Relaxed crystal structures

CsTlSe (P4/nmm), relaxed in r2SCAN+rVV10:
{"group": "P4/nmm", "origin": 2, "cell": {"a": 5.135, "c": 8.534}, "sites": [["Cs", "2c", 0.25, 0.25, 0.3469], ["Tl", "2a", 0.75, 0.25, 0], ["Se", "2c", 0.25, 0.25, 0.7683]]}

Cs2ZnSe2 (Ibam), relaxed in r2SCAN+rVV10:
{"group": "Ibam", "cell": {"a": 7.386, "b": 14.281, "c": 6.619}, "sites": [["Cs", "8j", 0.1689, 0.3527, 0], ["Zn", "4a", 0, 0, 0.25], ["Se", "8j", 0.1747, 0.0953, 0]]}

CsSnSe3 (P-1), relaxed in r2SCAN+rVV10:
{"group": "P-1", "cell": {"a": 6.901, "b": 7.066, "c": 7.32, "alpha": 67.13, "beta": 80.81, "gamma": 83.76}, "sites": [["Cs", "2i", 0.3755, 0.543, 0.7298], ["Sn", "2i", 0.0728, 1.0024, 0.2311], ["Se", "2i", 0.93, 0.2812, -0.0648], ["Se", "2i", 0.8757, 0.767, 0.5534], ["Se", "2i", 0.4583, 1.0264, 0.1544]]}

CsGeSe3 (P-1), relaxed in r2SCAN+rVV10:
{"group": "P-1", "cell": {"a": 6.6, "b": 8.878, "c": 7.805, "alpha": 52.49, "beta": 68.36, "gamma": 76.56}, "sites": [["Cs", "2i", 0.3813, 0.4871, 0.7962], ["Ge", "2i", 0.0554, 0.8983, 0.2344], ["Se", "2i", 0.9165, 0.2085, -0.007], ["Se", "2i", 0.892, 0.7163, 0.6089], ["Se", "2i", 0.4189, 0.951, 0.1904]]}
